Computed properties of GdSiO (C2/m)

The starting structure is a guess, made by putting other elements into another crystal's structure, and relaxing or resizing it with learned potentials.

PBEsol: plane-wave DFT (our DFT code), gave the structure
HSE06: hybrid DFT (our DFT code), at the PBEsol geometry
SevenNet-0: machine-learned potential, relaxed for itself

Computing times, on virtual CPUs of a shared AMD EPYC server
Method | k-points | One run
PBEsol (our DFT code) | 7×4×3 | 76 s on 2 CPUs
r2SCAN (our DFT code) | 7×4×3 | 91 s on 2 CPUs
TASK (VASP) | 7×4×3 | not given
HSE06 (our DFT code) | 4×2×2 | 4.7 min on 2 CPUs
HISS (our DFT code) | 4×2×2 | 5.1 min on 2 CPUs
HSE06 (VASP) | 4×2×2 | not given
SevenNet-0 | n/a | under 1 s on 1 CPU
One run is the wall time to compute the 12-atom cell from scratch, at fixed geometry with those k-points, plus any analysis of its bands, orbitals and charges, which differs between methods.

To within 0.02 Å, the relaxed crystal has the higher symmetry R-3m. In a test of crystals so near a higher symmetry, about one in twenty had stopped over 1 meV per atom short of its minimum. PBEsol: Without U the 4f levels lie too near the Fermi level. HSE06: An open 4f shell can settle in one of several states, which need not be the lowest. Bulk GdSiO was computed with one antiparallel order, which can lower its symmetry. At its relaxed geometry under PBEsol, the parallel order ends about 20 meV per magnetic atom higher, and no other order was tried.

data_GdSiO
_symmetry_space_group_name_H-M 'C2/m'
_symmetry_Int_Tables_number 12
_cell_length_a 6.574
_cell_length_b 3.798
_cell_length_c 8.62
_cell_angle_alpha 90
_cell_angle_beta 104.72
_cell_angle_gamma 90
loop_
_atom_site_label
_atom_site_fract_x
_atom_site_fract_y
_atom_site_fract_z
O1 0.131 0 0.3932
Si1 0.3527 0 0.0582
Gd1 0.2245 0 0.6733

Gd has 4 O at 2.26 to 2.34 Å.

At 0 K, r2SCAN in our DFT code finds no imaginary vibration at the zone centre.

Band gap (eV): PBEsol gives 0.49, HSE06 gives 1.09
Formation energy (eV/atom): PBEsol gives −2.215, SevenNet-0 gives −2.131
Volume per atom (Å³): PBEsol gives 17.35, SevenNet-0 gives 17.64
Bulk modulus (GPa): SevenNet-0 gives 75
Shear modulus (GPa): SevenNet-0 gives 29

In PBEsol the gap is nearly direct; the valence edge is mainly Si p and Gd f; the conduction edge is mainly Gd f, Gd d and Si p. r2SCAN in our DFT code disagrees on the shear modulus, giving 67 GPa.